Relaxed structures: NbAsTe

In NbAsTe, one Nb atom in 10 was replaced by Mo or W. All runs used one cell of 30 atoms, in which the atoms and the lattice relaxed.

NbAsTe (C2/m), relaxed in r2SCAN:
{"group": "C2/m", "cell": {"a": 6.493, "b": 13.03, "c": 3.676, "beta": 124.43}, "sites": [["As", "4i", 0.247, 0.5, 0.7465], ["Nb", "4g", 0, 0.3869, 0], ["Te", "4h", 0, 0.2106, 0.5]]}

NbAsTe (C2/m), relaxed in PBEsol:
{"group": "C2/m", "cell": {"a": 6.39, "b": 13.003, "c": 3.569, "beta": 123.91}, "sites": [["As", "4i", 0.248, 0, 0.2482], ["Nb", "4g", 0, 0.3862, 0], ["Te", "4h", 0, 0.2091, 0.5]]}

NbAsTe (C2/m), relaxed in HSE06:
{"group": "C2/m", "cell": {"a": 6.413, "b": 12.963, "c": 3.643, "beta": 124.6}, "sites": [["As", "4i", 0.2478, 0, 0.2481], ["Nb", "4g", 0, 0.3878, 0], ["Te", "4h", 0, 0.2109, 0.5]]}

Mo substituting for Nb in NbAsTe (C2/m), 1 in 10, relaxed in r2SCAN:
30
Lattice="-5.505 -2.6829 -6.4836 -5.505 -2.6829 6.4836 -7.344 5.3736 0" pbc="T T T"
Nb -7.342 0.003 -5.061
Nb -11.062 0.008 -4.994
Te -7.326 -2.688 -3.776
Te -11.014 2.69 -3.726
Te -9.156 -0.001 -2.751
Te -5.527 0.008 -2.751
Te -12.849 -0.013 -2.703
Nb -9.115 -2.683 -1.487
Nb -5.561 -2.664 -1.468
Nb -9.122 2.67 -1.468
As -10.998 -3.977 -0.031
As -14.696 -1.382 -0.031
As -10.995 -1.362 -0.024
As -3.675 -1.385 0.006
As -7.348 -1.338 0.008
As -14.696 1.34 0
As -7.336 1.344 0.008
As -11.008 1.391 0.006
As -3.688 1.369 -0.024
As -7.331 4.039 0
Nb -9.126 -2.685 1.489
Nb -5.565 -2.696 1.477
Nb -9.118 2.703 1.477
Te -12.862 0.011 2.708
Te -9.14 -0.001 2.764
Te -5.543 0.008 2.764
Te -11.014 2.69 3.724
Te -7.339 -2.664 3.78
Nb -11.073 0.006 4.996
Mo -7.342 0.003 5.089

Mo substituting for Nb in NbAsTe (C2/m), 1 in 10, relaxed in PBEsol:
30
Lattice="-5.3299 -2.6527 -6.4859 -5.3299 -2.6527 6.4859 -7.1095 5.3115 0" pbc="T T T"
Nb -10.681 0.011 -5.002
Nb -7.108 0.002 -5.022
Te -7.101 -2.656 -3.78
Te -10.662 2.658 -3.77
Te -12.434 -0.011 -2.697
Te -8.876 -0.001 -2.716
Te -5.34 0.006 -2.716
Nb -8.871 -2.655 -1.487
Nb -5.344 -2.641 -1.483
Nb -8.871 2.646 -1.483
As -10.676 -3.978 -0.025
As -14.199 -1.323 -0.025
As -10.671 -1.314 -0.017
As -7.109 -1.311 0
As -3.556 -1.323 0.009
As -14.22 1.313 -0.005
As -10.659 1.328 0.009
As -7.106 1.316 0
As -3.544 1.318 -0.017
As -7.105 4.003 -0.005
Nb -8.864 -2.659 1.484
Nb -5.356 -2.664 1.487
Nb -8.859 2.669 1.487
Te -12.445 0.008 2.706
Te -8.846 0 2.726
Te -5.369 0.005 2.726
Te -7.111 -2.636 3.789
Te -10.662 2.658 3.769
Nb -10.675 0.007 4.999
Mo -7.108 0.002 5.061

Mo substituting for Nb in NbAsTe (C2/m), 1 in 10, relaxed in HSE06:
30
Lattice="-5.461 -2.6481 -6.4369 -5.461 -2.6481 6.4369 -7.2847 5.3029 0" pbc="T T T"
Nb -10.965 0.005 -4.972
Nb -7.283 0.003 -5.023
Te -7.269 -2.655 -3.745
Te -10.925 2.654 -3.707
Te -12.743 -0.022 -2.681
Te -9.086 -0.001 -2.729
Te -5.479 0.006 -2.729
Nb -9.046 -2.648 -1.457
Nb -5.506 -2.634 -1.446
Nb -9.06 2.64 -1.446
As -10.925 -3.947 -0.037
As -14.562 -1.344 -0.037
As -10.921 -1.324 -0.028
As -7.285 -1.3 0.008
As -3.646 -1.341 0.006
As -14.576 1.3 0.005
As -10.919 1.346 0.006
As -7.28 1.305 0.008
As -3.644 1.329 -0.028
As -7.274 4.008 0.005
Nb -5.507 -2.662 1.46
Nb -9.062 -2.647 1.465
Nb -9.058 2.668 1.46
Te -12.758 0.012 2.692
Te -9.08 -0.002 2.742
Te -5.485 0.008 2.742
Te -10.925 2.654 3.705
Te -7.283 -2.621 3.755
Nb -10.98 0.005 4.98
Mo -7.283 0.003 5.026

W substituting for Nb in NbAsTe (C2/m), 1 in 10, relaxed in r2SCAN:
30
Lattice="-5.5057 -2.6799 -6.4869 -5.5057 -2.6799 6.4869 -7.3441 5.3661 0" pbc="T T T"
Nb -7.342 0.003 -5.061
Nb -11.038 0.007 -5.012
Te -7.33 -2.688 -3.772
Te -11.014 2.686 -3.736
Te -12.846 -0.024 -2.706
Te -9.157 0.002 -2.744
Te -5.528 0.003 -2.744
Nb -9.127 -2.678 -1.478
Nb -5.543 -2.673 -1.463
Nb -9.142 2.678 -1.463
As -11.014 -3.988 -0.038
As -14.682 -1.367 -0.038
As -11.011 -1.354 -0.033
As -3.674 -1.373 0.005
As -7.345 -1.341 0.008
As -14.692 1.346 0.006
As -7.339 1.346 0.008
As -11.01 1.378 0.005
As -3.674 1.359 -0.033
As -7.336 4.025 0.006
Nb -9.152 -2.682 1.475
Nb -5.542 -2.684 1.476
Nb -9.143 2.689 1.476
Te -12.86 0.013 2.714
Te -9.151 -0.003 2.766
Te -5.534 0.008 2.766
Te -11.014 2.686 3.741
Te -7.344 -2.65 3.78
Nb -11.063 0.004 5.009
W -7.342 0.003 5.08

W substituting for Nb in NbAsTe (C2/m), 1 in 10, relaxed in PBEsol:
30
Lattice="-5.3306 -2.6543 -6.4835 -5.3306 -2.6543 6.4835 -7.111 5.3158 0" pbc="T T T"
Nb -10.672 0.009 -5.006
Nb -7.109 0.003 -5.026
Te -7.101 -2.66 -3.779
Te -10.664 2.661 -3.768
Te -12.434 -0.017 -2.695
Te -8.875 0.003 -2.712
Te -5.343 0.003 -2.712
Nb -8.872 -2.655 -1.487
Nb -5.343 -2.648 -1.479
Nb -8.875 2.654 -1.479
As -10.676 -3.987 -0.027
As -14.203 -1.316 -0.027
As -10.672 -1.31 -0.022
As -7.112 -1.312 0.001
As -3.555 -1.324 0.008
As -14.222 1.32 -0.002
As -10.663 1.33 0.008
As -7.106 1.317 0.001
As -3.546 1.315 -0.022
As -7.107 4.001 -0.002
Nb -8.877 -2.658 1.478
Nb -5.351 -2.659 1.486
Nb -8.867 2.664 1.486
Te -12.447 0.011 2.705
Te -8.855 0 2.729
Te -5.363 0.005 2.729
Te -7.114 -2.631 3.788
Te -10.664 2.661 3.771
Nb -10.677 0.006 4.996
W -7.109 0.003 5.059

W substituting for Nb in NbAsTe (C2/m), 1 in 10, relaxed in HSE06:
30
Lattice="-5.4675 -2.6467 -6.4393 -5.4675 -2.6467 6.4393 -7.2933 5.2999 0" pbc="T T T"
Nb -10.958 0.004 -4.988
Nb -7.291 0.003 -5.02
Te -7.281 -2.655 -3.74
Te -10.938 2.653 -3.715
Te -12.756 -0.024 -2.689
Te -9.098 0.004 -2.723
Te -5.485 0.001 -2.723
Nb -9.065 -2.645 -1.452
Nb -5.499 -2.643 -1.443
Nb -9.083 2.648 -1.443
As -10.945 -3.957 -0.038
As -14.572 -1.331 -0.038
As -10.942 -1.318 -0.033
As -7.292 -1.304 0.011
As -3.647 -1.336 0.003
As -14.587 1.31 0.008
As -10.936 1.341 0.003
As -7.291 1.309 0.011
As -3.64 1.323 -0.033
As -7.289 3.995 0.008
Nb -5.495 -2.65 1.458
Nb -9.092 -2.645 1.451
Nb -9.088 2.655 1.458
Te -12.769 0.014 2.699
Te -9.099 -0.003 2.745
Te -5.484 0.008 2.745
Te -10.938 2.653 3.718
Te -7.294 -2.618 3.75
Nb -10.985 0.003 4.987
W -7.291 0.003 5.025
